Relaxed crystal structures

Rb2FeCl6 (Fm-3m), relaxed in r2SCAN+U:
{"group": "Fm-3m", "cell": {"a": 9.889}, "sites": [["Rb", "8c", 0.25, 0.25, 0.25], ["Fe", "4a", 0, 0, 0], ["Cl", "24e", 0.2369, 0, 0]]}

RbFe2Cl6 (P-6m2), relaxed in r2SCAN+U:
{"group": "P-6m2", "cell": {"a": 7.116, "c": 5.862}, "sites": [["Rb", "1c", "1/3", "2/3", 0], ["Fe", "2g", 0, 0, 0.2654], ["Cl", "3j", 0.8459, 0.1541, 0], ["Cl", "3k", 0.16, 0.84, 0.5]]}

RbFeCl4 (I-42m), relaxed in r2SCAN+U:
{"group": "I-42m", "cell": {"a": 6.942, "c": 8.435}, "sites": [["Rb", "2b", 0, 0, 0.5], ["Fe", "2a", 0, 0, 0], ["Cl", "8i", 0.1819, 0.1819, 0.1549]]}

RbFe2Cl6 (P3m1), relaxed in r2SCAN+U:
{"group": "P3m1", "cell": {"a": 7.106, "c": 5.931}, "sites": [["Rb", "1b", "1/3", "2/3", 0], ["Fe", "1a", 0, 0, 0.2506], ["Fe", "1a", 0, 0, 0.7391], ["Cl", "3d", 0.8444, 0.1556, 0.0021], ["Cl", "3d", 0.1581, 0.8419, 0.4871]]}
